Relaxed surfaces of HfTi2Nb4Mo (C2/m)

Miller indices refer to the conventional cell with roughly a = 20.2 Å, b = 4.6 Å, c = 9.4 Å, beta = 103.3°. A slab's termination, or an adsorbate's site, needn't be the most stable one. Unless it was free, the lattice is the bulk crystal's, which may come from another functional.

A (110) slab (9 Hf, 9 Mo, 36 Nb and 18 Ti atoms), relaxed in r2SCAN with the first 27 atoms held:
72
Lattice="9.4079 0 0 -2.3901 10.157 0 0 0 28.1589" pbc="T T F"
Nb 0.049 2.102 11.633
Ti 4.564 2.209 11.658
Nb 7.075 3.674 12
Ti 1.992 3.954 12.066
Hf 4.603 5.292 12.379
Mo -0.042 5.413 12.407
Nb 7.142 6.878 12.749
Nb 2.211 7.017 12.782
Nb 4.705 8.521 13.133
Nb -0.077 8.639 13.16
Nb 9.284 0.125 13.544
Nb 2.417 10.143 13.512
Mo 7.06 1.59 13.886
Hf 2.415 1.711 13.915
Ti 5.026 3.049 14.227
Nb -0.057 3.329 14.293
Ti 2.454 4.794 14.635
Nb 6.969 4.901 14.66
Ti 0.063 6.43 15.017
Nb 4.572 6.543 15.044
Mo 2.314 8.054 15.397
Hf 7.018 8.054 15.397
Nb 0.056 9.566 15.75
Ti 4.565 9.679 15.776
Nb 0.049 1.051 16.134
Ti 4.564 1.157 16.158
Nb 7.075 2.622 16.501
Ti 1.606 5.095 7.528
Nb 7.198 4.761 7.88
Hf 4.555 6.405 7.975
Mo -0.064 6.523 8.149
Nb 7.09 7.96 8.339
Nb 2.143 8.051 8.439
Nb 4.738 9.541 8.706
Nb -0.108 9.729 8.736
Nb -0.136 1.191 9.024
Nb 4.839 0.958 9.162
Hf 2.407 2.758 9.423
Mo 7.1 2.619 9.508
Ti 4.978 4.107 9.6
Nb -0.054 4.308 9.837
Ti 2.428 5.816 10.026
Nb 6.987 5.916 10.181
Nb 4.596 7.566 10.515
Ti 0.026 7.497 10.561
Mo 2.304 9.114 10.897
Hf 6.998 9.137 10.899
Nb 2.395 0.511 11.228
Ti 6.977 0.582 11.279
Ti 2.022 2.864 16.585
Hf 4.611 4.19 16.929
Mo -0.068 4.33 16.898
Nb 7.076 5.827 17.307
Nb 2.243 5.913 17.276
Nb 4.693 7.457 17.622
Nb -0.06 7.563 17.621
Nb 2.394 9.135 17.98
Nb 6.958 9.186 18.054
Mo 7.047 0.545 18.319
Hf 2.409 0.7 18.463
Nb -0.131 2.255 18.64
Ti 5.018 2.07 18.852
Nb 6.957 3.986 19.148
Ti 2.428 3.714 19.166
Ti 0.062 5.403 19.311
Nb 4.538 5.502 19.492
Mo 2.353 7.04 19.678
Hf 6.973 7.023 19.975
Ti 4.525 8.658 19.992
Nb 0.08 8.444 20.107
Nb 0.243 0.002 20.367
Ti 1.945 10.085 20.525
